Relaxed surfaces of SiZrSe (P4/nmm)

Miller indices refer to the conventional cell with roughly a = 3.6 Å, c = 8.4 Å. A slab's termination, or an adsorbate's site, needn't be the most stable one. Unless it was free, the lattice is the bulk crystal's, which may come from another functional.

A (001) slab with CO added as an adsorbate (COSe16Si16Zr16), relaxed in r2SCAN with the first 24 atoms held:
50
Lattice="7.2077 0 0 0 7.2077 0 0 0 30.1045" pbc="T T F"
Se 2.703 2.703 6.19
Se 6.307 2.703 6.19
Se 2.703 6.307 6.19
Se 6.307 6.307 6.19
Zr 0.901 0.901 7.322
Zr 4.505 0.901 7.322
Zr 0.901 4.505 7.322
Zr 4.505 4.505 7.322
Si 2.703 0.901 9.472
Si 6.307 0.901 9.472
Si 0.901 2.703 9.472
Si 4.505 2.703 9.472
Si 2.703 4.505 9.472
Si 6.307 4.505 9.472
Si 0.901 6.307 9.472
Si 4.505 6.307 9.472
Zr 2.703 2.703 11.635
Zr 6.307 2.703 11.635
Zr 2.703 6.307 11.635
Zr 6.307 6.307 11.635
Se 0.901 0.901 12.68
Se 4.505 0.901 12.68
Se 0.901 4.505 12.68
Se 4.505 4.505 12.68
Se 2.702 2.703 14.924
Se 6.306 2.703 14.919
Se 2.702 6.307 14.919
Se 6.306 6.307 14.917
Zr 0.898 0.899 15.969
Zr 4.507 0.898 15.969
Zr 0.898 4.507 15.969
Zr 4.507 4.507 15.969
Si 2.702 0.893 18.122
Si 6.306 0.898 18.141
Si 0.893 2.703 18.122
Si 4.512 2.703 18.122
Si 2.702 4.512 18.122
Si 6.306 4.507 18.141
Si 0.898 6.307 18.14
Si 4.507 6.307 18.141
Zr 2.702 2.703 20.237
Zr 6.306 2.703 20.281
Zr 2.702 6.307 20.281
Zr 6.306 6.307 20.353
Se 0.936 0.937 21.412
Se 4.469 0.936 21.412
Se 0.936 4.469 21.412
Se 4.469 4.47 21.412
C 6.309 6.307 22.759
O 6.31 6.307 23.89

A (001) slab with CO added as an adsorbate (COSe16Si16Zr16), relaxed in r2SCAN with the first 24 atoms held:
50
Lattice="7.2077 0 0 0 7.2077 0 0 0 30.1045" pbc="T T F"
Se 2.703 2.703 6.19
Se 6.307 2.703 6.19
Se 2.703 6.307 6.19
Se 6.307 6.307 6.19
Zr 0.901 0.901 7.322
Zr 4.505 0.901 7.322
Zr 0.901 4.505 7.322
Zr 4.505 4.505 7.322
Si 2.703 0.901 9.472
Si 6.307 0.901 9.472
Si 0.901 2.703 9.472
Si 4.505 2.703 9.472
Si 2.703 4.505 9.472
Si 6.307 4.505 9.472
Si 0.901 6.307 9.472
Si 4.505 6.307 9.472
Zr 2.703 2.703 11.635
Zr 6.307 2.703 11.635
Zr 2.703 6.307 11.635
Zr 6.307 6.307 11.635
Se 0.901 0.901 12.68
Se 4.505 0.901 12.68
Se 0.901 4.505 12.68
Se 4.505 4.505 12.68
Se 2.703 2.703 14.913
Se 6.307 2.703 14.913
Se 2.703 6.307 14.913
Se 6.307 6.307 14.913
Zr 0.901 0.901 15.96
Zr 4.505 0.901 15.96
Zr 0.901 4.505 15.96
Zr 4.505 4.505 15.96
Si 2.703 0.901 18.124
Si 6.306 0.901 18.124
Si 0.9 2.703 18.124
Si 4.504 2.703 18.124
Si 2.703 4.505 18.124
Si 6.306 4.504 18.124
Si 0.901 6.306 18.124
Si 4.504 6.306 18.124
Zr 2.702 2.704 20.273
Zr 6.306 2.703 20.273
Zr 2.702 6.306 20.274
Zr 6.306 6.305 20.273
Se 0.9 0.901 21.406
Se 4.504 0.901 21.406
Se 0.9 4.504 21.407
Se 4.504 4.504 21.408
O 2.687 2.461 24.709
C 2.7 1.336 24.771
